Relaxed structures: Cmc21 MoP2(010) on P42/mnm MgF2(110)

5 cells of MoP2(010) on 4 of MgF2(110), with [10-1] along [001]; the film is strained by +3.0% and −3.2% in the plane and +0.2% along its normal. The learned potential PET-MAD placed the film on the substrate, for up to three pairs of terminations. DFT then relaxed up to 6 Å on each side of the interface, with the rest of the substrate held and the rest of the film rigid, and the same atoms of each slab alone.

The interface (96 F, 48 Mg, 30 Mo and 60 P atoms), relaxed in r2SCAN+rVV10:
234
Lattice="-6.0533 0 0 -3.0267 -12.9721 0 0 0 50.4" pbc="T T F"
F -6.056 -12.966 6.8
F -3.029 -12.966 6.8
F -6.056 -6.48 6.8
F -3.029 -6.48 6.8
F -7.565 -10.955 7.999
F -4.538 -10.955 7.999
F -7.565 -8.503 7.987
F -4.538 -8.503 7.987
Mg -4.542 -6.486 7.951
Mg -1.515 -6.486 7.951
F -4.538 -4.469 7.999
F -1.512 -4.469 7.999
F -4.538 -2.017 7.987
F -1.511 -2.017 7.987
Mg -4.542 0.001 7.951
Mg -1.515 0.001 7.951
Mg -6.052 -9.729 8.206
Mg -3.025 -9.729 8.206
Mg -6.052 -3.243 8.206
Mg -3.025 -3.243 8.206
F -6.055 -6.49 9.357
F -3.029 -6.49 9.357
F -3.029 -0.004 9.357
F -0.002 -0.004 9.357
F -6.053 -9.724 10.113
F -3.027 -9.724 10.113
F -6.053 -3.238 10.113
F -3.027 -3.238 10.113
Mg -6.053 -6.486 11.33
Mg -3.026 -6.486 11.33
Mg -3.026 0 11.33
Mg 0 0 11.33
F -7.566 -11.684 11.363
F -4.54 -11.684 11.363
Mg -7.567 -9.727 11.41
Mg -4.54 -9.727 11.41
F -7.566 -7.771 11.368
F -4.539 -7.771 11.368
F -4.54 -5.198 11.363
F -1.513 -5.198 11.363
Mg -4.54 -3.241 11.41
Mg -1.513 -3.241 11.41
F -4.539 -1.285 11.368
F -1.513 -1.285 11.368
F -6.053 -9.729 12.66
F -3.027 -9.729 12.66
F -6.053 -3.243 12.66
F -3.027 -3.243 12.66
F -6.053 -6.486 13.344
F -3.027 -6.486 13.344
F -3.027 0 13.344
F 0 0 13.344
F -7.567 -11.009 14.624
F -4.54 -11.009 14.624
Mg -6.053 -9.729 14.624
Mg -3.027 -9.729 14.624
F -7.567 -8.45 14.624
F -4.54 -8.45 14.624
Mg -4.54 -6.486 14.624
Mg -1.513 -6.486 14.624
F -4.54 -4.523 14.624
F -1.513 -4.523 14.624
Mg -6.053 -3.243 14.624
Mg -3.027 -3.243 14.624
F -4.54 -1.963 14.624
F -1.513 -1.963 14.624
Mg -4.54 0 14.624
Mg -1.513 0 14.624
F -6.053 -6.486 15.903
F -3.027 -6.486 15.903
F -3.027 0 15.903
F 0 0 15.903
F -6.053 -9.729 16.587
F -3.027 -9.729 16.587
F -6.053 -3.243 16.587
F -3.027 -3.243 16.587
F -7.567 -11.693 17.867
F -4.54 -11.693 17.867
Mg -7.567 -9.729 17.867
Mg -4.54 -9.729 17.867
F -7.567 -7.766 17.867
F -4.54 -7.766 17.867
Mg -6.053 -6.486 17.867
Mg -3.027 -6.486 17.867
F -4.54 -5.206 17.867
F -1.513 -5.206 17.867
Mg -4.54 -3.243 17.867
Mg -1.513 -3.243 17.867
F -4.54 -1.28 17.867
F -1.513 -1.28 17.867
Mg -3.027 0 17.867
Mg 0 0 17.867
F -6.053 -9.729 19.146
F -3.027 -9.729 19.146
F -6.053 -3.243 19.146
F -3.027 -3.243 19.146
F -6.053 -6.486 19.83
F -3.027 -6.486 19.83
F -3.027 0 19.83
F 0 0 19.83
F -7.571 -11.016 21.119
F -4.538 -11.014 21.114
Mg -6.054 -9.729 21.138
Mg -3.029 -9.729 21.142
F -7.572 -8.445 21.114
F -4.538 -8.442 21.113
Mg -4.535 -6.487 21.104
Mg -1.521 -6.488 21.099
F -4.542 -4.53 21.122
F -1.516 -4.532 21.11
Mg -6.058 -3.244 21.139
Mg -3.026 -3.246 21.141
F -4.541 -1.96 21.121
F -1.517 -1.958 21.108
Mg -4.544 -0.002 21.1
Mg -1.511 -0.001 21.092
F -6.047 -12.966 22.383
F -6.06 -6.494 22.384
F -3.024 -6.488 22.427
F -0.01 -0.012 22.403
F -6.053 -9.722 23.088
F -3.035 -9.719 23.109
F -3.018 -3.259 23.1
F -6.078 -3.239 23.098
Mg -6.06 -12.953 24.301
Mg -6.061 -6.497 24.297
Mg -6.055 -0.032 24.348
F -7.588 -11.744 24.438
Mg -3.037 -6.477 24.394
Mg -4.552 -3.242 24.448
F -4.524 -1.238 24.428
F -4.529 -11.749 24.491
Mg -7.588 -9.738 24.474
Mg -4.526 -9.734 24.494
F -7.571 -7.721 24.51
F -4.55 -7.723 24.489
F -4.565 -5.251 24.453
F -1.507 -5.253 24.509
Mg -1.525 -3.245 24.515
F -1.539 -1.237 24.498
F -6.065 -9.781 25.579
F -6.029 -3.237 25.628
F -3.078 -3.22 25.632
F -3.021 -9.742 25.678
P -7.057 -11.217 27.902
P -5.242 -8.572 27.924
P -3.411 -6.009 27.863
P -1.61 -3.425 27.947
P -5.859 -0.794 27.876
Mo -3.056 -11.698 29.184
Mo -7.283 -9.115 29.177
Mo -5.469 -6.518 29.194
Mo -3.658 -3.918 29.18
Mo -1.843 -1.337 29.177
P -5.613 -11.983 29.346
P -3.784 -9.378 29.346
P -1.976 -6.791 29.335
P -4.4 -1.595 29.324
P -6.2 -4.2 29.353
P -7.74 -10.682 30.967
P -5.924 -8.089 30.97
P -4.1 -5.487 30.971
P -2.295 -2.901 30.965
P -0.477 -0.301 30.965
Mo -5.202 -10.393 31.185
Mo -3.384 -7.796 31.181
Mo -1.569 -5.207 31.182
Mo -5.806 -2.606 31.182
Mo -3.994 -0.018 31.178
P -4.878 -12.505 32.419
P -3.06 -9.912 32.419
P -7.296 -7.316 32.421
P -5.481 -4.719 32.42
P -3.665 -2.128 32.418
P -7.887 -12.519 33.5
P -6.071 -9.925 33.5
P -4.255 -7.33 33.5
P -2.439 -4.736 33.5
P -0.623 -2.141 33.5
Mo -8.224 -10.392 34.707
Mo -6.408 -7.797 34.707
Mo -4.592 -5.203 34.707
Mo -2.776 -2.608 34.707
Mo -0.96 -0.014 34.707
P -4.692 -10.678 34.975
P -2.876 -8.084 34.975
P -7.114 -5.49 34.975
P -5.298 -2.895 34.975
P -3.481 -0.301 34.975
P -8.626 -11.974 36.531
P -6.81 -9.38 36.531
P -4.994 -6.785 36.531
P -3.178 -4.191 36.531
P -1.362 -1.596 36.531
Mo -6.109 -11.69 36.798
Mo -4.293 -9.095 36.798
Mo -2.477 -6.501 36.798
Mo -6.714 -3.906 36.798
Mo -4.898 -1.312 36.798
P -3.951 -11.221 38.004
P -2.135 -8.627 38.004
P -6.373 -6.033 38.004
P -4.557 -3.438 38.004
P -2.741 -0.844 38.004
P -6.997 -11.207 39.087
P -5.181 -8.612 39.087
P -3.365 -6.018 39.087
P -1.549 -3.423 39.087
P -5.786 -0.829 39.087
Mo -3.075 -11.697 40.302
Mo -7.312 -9.102 40.302
Mo -5.496 -6.508 40.302
Mo -3.68 -3.913 40.302
Mo -1.864 -1.319 40.302
P -5.608 -11.982 40.533
P -3.792 -9.388 40.533
P -1.976 -6.794 40.533
P -6.213 -4.199 40.533
P -4.397 -1.605 40.533
P -7.72 -10.668 42.217
P -5.904 -8.074 42.217
P -4.088 -5.479 42.217
P -2.272 -2.885 42.217
P -0.456 -0.291 42.217
Mo -5.179 -10.402 42.267
Mo -3.364 -7.807 42.267
Mo -1.547 -5.213 42.267
Mo -5.785 -2.619 42.267
Mo -3.969 -0.024 42.267
P -4.952 -12.463 43.629
P -3.136 -9.869 43.629
P -7.373 -7.274 43.629
P -5.557 -4.68 43.629
P -3.741 -2.085 43.629

The strained slab of Cmc21 MoP2(010) alone (30 Mo and 60 P atoms), relaxed in r2SCAN+rVV10:
90
Lattice="-6.0533 0 0 -3.0267 -12.9721 0 0 0 28.8" pbc="T T F"
P -7.071 -11.212 6.537
P -5.255 -8.618 6.537
P -3.439 -6.023 6.537
P -1.623 -3.429 6.537
P -5.861 -0.834 6.537
Mo -3.064 -11.726 7.826
Mo -7.301 -9.132 7.826
Mo -5.485 -6.538 7.826
Mo -3.669 -3.943 7.826
Mo -1.853 -1.349 7.826
P -5.626 -11.998 7.987
P -3.81 -9.403 7.987
P -1.994 -6.809 7.987
P -6.232 -4.215 7.987
P -4.416 -1.62 7.987
P -7.756 -10.7 9.613
P -5.94 -8.105 9.613
P -4.124 -5.511 9.613
P -2.308 -2.917 9.613
P -0.492 -0.322 9.613
Mo -5.219 -10.412 9.828
Mo -3.403 -7.818 9.828
Mo -1.587 -5.223 9.828
Mo -5.824 -2.629 9.828
Mo -4.008 -0.035 9.828
P -4.892 -12.524 11.065
P -3.076 -9.93 11.065
P -7.313 -7.335 11.065
P -5.497 -4.741 11.065
P -3.681 -2.146 11.065
P -7.902 -12.538 12.146
P -6.086 -9.944 12.146
P -4.27 -7.349 12.146
P -2.454 -4.755 12.146
P -0.638 -2.16 12.146
Mo -8.239 -10.411 13.353
Mo -6.423 -7.816 13.353
Mo -4.607 -5.222 13.353
Mo -2.791 -2.627 13.353
Mo -0.975 -0.033 13.353
P -4.708 -10.697 13.621
P -2.892 -8.103 13.621
P -7.129 -5.509 13.621
P -5.313 -2.914 13.621
P -3.497 -0.32 13.621
P -8.641 -11.993 15.177
P -6.825 -9.399 15.177
P -5.009 -6.804 15.177
P -3.193 -4.21 15.177
P -1.377 -1.615 15.177
Mo -6.125 -11.709 15.444
Mo -4.308 -9.114 15.444
Mo -2.493 -6.52 15.444
Mo -6.73 -3.925 15.444
Mo -4.914 -1.331 15.444
P -3.967 -11.241 16.65
P -2.151 -8.646 16.65
P -6.388 -6.052 16.65
P -4.572 -3.457 16.65
P -2.756 -0.863 16.65
P -7.013 -11.226 17.733
P -5.197 -8.631 17.733
P -3.381 -6.037 17.733
P -1.565 -3.442 17.733
P -5.802 -0.848 17.733
Mo -3.09 -11.716 18.948
Mo -7.327 -9.121 18.948
Mo -5.511 -6.527 18.948
Mo -3.695 -3.932 18.948
Mo -1.879 -1.338 18.948
P -5.623 -12.002 19.179
P -3.807 -9.407 19.179
P -1.991 -6.813 19.179
P -6.229 -4.218 19.179
P -4.413 -1.624 19.179
P -7.735 -10.687 20.863
Mo -5.195 -10.421 20.913
P -5.919 -8.093 20.863
Mo -3.379 -7.827 20.913
P -4.103 -5.498 20.863
Mo -1.563 -5.232 20.913
P -2.287 -2.904 20.863
Mo -5.8 -2.638 20.913
P -0.471 -0.31 20.863
Mo -3.984 -0.043 20.913
P -4.967 -12.482 22.275
P -3.151 -9.888 22.275
P -7.388 -7.293 22.275
P -5.572 -4.699 22.275
P -3.756 -2.104 22.275
